Relaxed surfaces of Ni2CuGa3Ge6Y6Lu6 (Pm)

Miller indices refer to the conventional cell with roughly a = 11.3 Å, b = 4.1 Å, c = 11.3 Å, beta = 91.2°. A slab's termination, or an adsorbate's site, needn't be the most stable one. Unless it was free, the lattice is the bulk crystal's, which may come from another functional.

A (101) slab (1 Cu, 3 Ga, 6 Ge, 6 Lu, 2 Ni and 6 Y atoms), relaxed in RPBE with the first 10 atoms held:
24
Lattice="4.1992 0 0 0 16.2776 0 0 0 22.9815" pbc="T T F"
Y 0 8.732 10.003
Ge 2.1 6.529 10.062
Lu 0 12.11 10.764
Y 0 1.417 11.009
Ga 0 5.99 11.493
Cu 2.1 10.393 11.539
Y 2.1 14.758 11.987
Y 2.1 4.094 12.242
Ge 0 9.834 12.871
Y 2.1 7.697 12.997
Lu 0 0.725 7.748
Lu 2.1 13.749 8.267
Ge 2.1 2.49 8.984
Y 0 4.489 8.986
Ge 2.1 10.901 9.113
Ni 2.1 0.009 9.369
Ga 0 14.934 9.788
Ga 2.1 1.248 13.215
Ni 0 16.183 13.669
Lu 2.1 11.741 13.909
Ge 0 5.575 13.991
Ge 0 13.702 14.02
Lu 0 2.512 14.65
Lu 2.1 15.438 15.258

A (101) slab (1 Cu, 3 Ga, 6 Ge, 6 Lu, 2 Ni and 6 Y atoms), relaxed in RPBE with the first 13 atoms held:
24
Lattice="4.1992 0 0 0 16.2776 0 0 0 22.9815" pbc="T T F"
Lu 0 0.725 6.498
Lu 2.1 13.749 7.017
Ge 2.1 2.49 7.734
Y 0 4.489 7.736
Ge 2.1 10.901 7.863
Ni 2.1 0.009 8.119
Ga 0 14.934 8.538
Ge 2.1 6.529 8.812
Y 0 8.732 8.753
Lu 0 12.11 9.514
Y 0 1.417 9.759
Ga 0 5.99 10.243
Cu 2.1 10.393 10.289
Y 2.1 14.777 10.773
Y 2.1 4.071 10.897
Ge 0 9.809 11.655
Y 2.1 7.65 11.943
Ga 2.1 1.26 11.969
Ni 0 16.197 12.442
Ge 0 5.545 12.742
Lu 2.1 11.743 12.663
Ge 0 13.711 12.792
Lu 0 2.548 13.379
Lu 2.1 15.459 14.029

A (101) slab (1 Cu, 3 Ga, 6 Ge, 6 Lu, 2 Ni and 6 Y atoms), relaxed in RPBE with the first 13 atoms held:
24
Lattice="4.1992 0 0 0 16.2776 0 0 0 22.9815" pbc="T T F"
Lu 2.1 15.438 6.473
Lu 0 2.512 7.082
Ge 0 5.575 7.74
Ge 0 13.702 7.712
Lu 2.1 11.741 7.822
Ni 0 16.183 8.062
Ga 2.1 1.248 8.516
Y 2.1 7.697 8.735
Ge 0 9.834 8.86
Y 2.1 4.094 9.489
Y 2.1 14.758 9.745
Ga 0 5.99 10.238
Cu 2.1 10.393 10.192
Y 0 1.428 10.737
Lu 0 12.166 10.914
Ge 2.1 6.613 11.735
Y 0 8.873 11.827
Ga 0 14.963 11.944
Ni 2.1 0.04 12.366
Ge 2.1 10.99 12.597
Ge 2.1 2.524 12.748
Y 0 4.529 12.756
Lu 2.1 13.798 13.474
Lu 0 0.758 13.988

A (101) slab with N added as an adsorbate (2 Cu, 6 Ga, 12 Ge, 12 Lu, 1 N, 4 Ni and 12 Y atoms), relaxed in RPBE with the first 26 atoms held:
49
Lattice="8.3985 0 0 0 16.2776 0 0 0 22.9815" pbc="T T F"
Lu 2.1 15.438 6.473
Lu 6.299 15.438 6.473
Lu 0 2.512 7.082
Lu 4.199 2.512 7.082
Ge 0 5.575 7.74
Ge 4.199 5.575 7.74
Ge 0 13.702 7.712
Ge 4.199 13.702 7.712
Lu 2.1 11.741 7.822
Lu 6.299 11.741 7.822
Ni 0 16.183 8.062
Ni 4.199 16.183 8.062
Ga 2.1 1.248 8.516
Ga 6.299 1.248 8.516
Y 2.1 7.697 8.735
Y 6.299 7.697 8.735
Ge 0 9.834 8.86
Ge 4.199 9.834 8.86
Y 2.1 4.094 9.489
Y 6.299 4.094 9.489
Y 2.1 14.758 9.745
Y 6.299 14.758 9.745
Ga 0 5.99 10.238
Ga 4.199 5.99 10.238
Cu 2.1 10.393 10.192
Cu 6.299 10.393 10.192
Y 0 1.459 10.692
Y 4.199 1.53 10.773
Lu 4.199 12.157 10.869
Lu 0 12.17 10.97
Ge 2.098 6.617 11.721
Ge 6.3 6.617 11.721
Ga 4.2 15.083 11.721
Y 0 8.877 11.823
Y 4.199 8.86 11.818
Ga -0.001 14.976 12.027
Ni 2.083 0.087 12.297
Ni 6.315 0.088 12.298
Ge 2.128 10.99 12.593
Ge 6.27 10.99 12.593
Ge 2.103 2.54 12.745
Ge 6.296 2.541 12.745
Y 0 4.542 12.775
Y 4.199 4.558 12.786
Lu 2.35 13.853 13.578
Lu 6.048 13.853 13.579
Lu 0 0.869 13.911
Lu 4.199 0.459 14.061
N 4.199 14.612 14.354

A (101) slab with N added as an adsorbate (2 Cu, 6 Ga, 12 Ge, 12 Lu, 1 N, 4 Ni and 12 Y atoms), relaxed in RPBE with the first 26 atoms held:
49
Lattice="8.3985 0 0 0 16.2776 0 0 0 22.9815" pbc="T T F"
Lu 2.1 15.438 6.473
Lu 6.299 15.438 6.473
Lu 0 2.512 7.082
Lu 4.199 2.512 7.082
Ge 0 5.575 7.74
Ge 4.199 5.575 7.74
Ge 0 13.702 7.712
Ge 4.199 13.702 7.712
Lu 2.1 11.741 7.822
Lu 6.299 11.741 7.822
Ni 0 16.183 8.062
Ni 4.199 16.183 8.062
Ga 2.1 1.248 8.516
Ga 6.299 1.248 8.516
Y 2.1 7.697 8.735
Y 6.299 7.697 8.735
Ge 0 9.834 8.86
Ge 4.199 9.834 8.86
Y 2.1 4.094 9.489
Y 6.299 4.094 9.489
Y 2.1 14.758 9.745
Y 6.299 14.758 9.745
Ga 0 5.99 10.238
Ga 4.199 5.99 10.238
Cu 2.1 10.393 10.192
Cu 6.299 10.393 10.192
Y 4.275 1.422 10.751
Y 8.323 1.422 10.751
Lu 0.002 12.166 10.935
Lu 4.198 12.166 10.935
Ge 2.1 6.591 11.726
Ge 6.299 6.606 11.723
Y 0.004 8.857 11.814
Y 4.195 8.857 11.814
Ga 4.217 14.98 11.932
Ga 8.38 14.98 11.932
Ni 2.1 0.026 12.238
Ni 6.299 0.021 12.477
Ge 2.1 2.549 12.538
Ge 2.1 11.004 12.597
Ge 6.299 10.953 12.604
Y 4.234 4.509 12.765
Y 8.364 4.509 12.765
Ge 6.299 2.448 12.922
Lu 6.299 13.764 13.431
Lu 2.1 13.956 13.656
Lu 0.282 0.723 14.091
Lu 3.917 0.723 14.091
N 2.1 15.914 14.538

A (101) slab with N added as an adsorbate (2 Cu, 6 Ga, 12 Ge, 12 Lu, 1 N, 4 Ni and 12 Y atoms), relaxed in RPBE with the first 26 atoms held:
49
Lattice="8.3985 0 0 0 16.2776 0 0 0 22.9815" pbc="T T F"
Lu 0 0.725 6.498
Lu 4.199 0.725 6.498
Lu 2.1 13.749 7.017
Lu 6.299 13.749 7.017
Ge 2.1 2.49 7.734
Ge 6.299 2.49 7.734
Y 0 4.489 7.736
Y 4.199 4.489 7.736
Ge 2.1 10.901 7.863
Ge 6.299 10.901 7.863
Ni 2.1 0.009 8.119
Ni 6.299 0.009 8.119
Ga 0 14.934 8.538
Ga 4.199 14.934 8.538
Ge 2.1 6.529 8.812
Ge 6.299 6.529 8.812
Y 0 8.732 8.753
Y 4.199 8.732 8.753
Lu 0 12.11 9.514
Lu 4.199 12.11 9.514
Y 0 1.417 9.759
Y 4.199 1.417 9.759
Ga 0 5.99 10.243
Ga 4.199 5.99 10.243
Cu 2.1 10.393 10.289
Cu 6.299 10.393 10.289
Y 6.299 14.764 10.722
Y 2.1 4.071 10.84
Y 2.1 14.696 10.804
Y 6.299 4.079 11.027
Ga 2.1 1.166 11.748
Ge 4.204 9.803 11.651
Ge 8.394 9.803 11.651
Y 6.299 7.641 11.931
Y 2.1 7.655 11.919
Ga 6.299 1.278 12.095
Ni 4.216 16.159 12.357
Ni 8.382 16.159 12.357
Ge 0.041 5.533 12.733
Ge 4.158 5.533 12.733
Lu 2.1 11.724 12.685
Lu 6.299 11.75 12.677
Ge 0.012 13.717 12.796
Ge 4.187 13.717 12.796
Lu 0.264 2.441 13.582
Lu 3.936 2.441 13.582
Lu 6.299 15.356 13.963
Lu 2.1 15.83 14.114
N 2.1 1.69 14.379
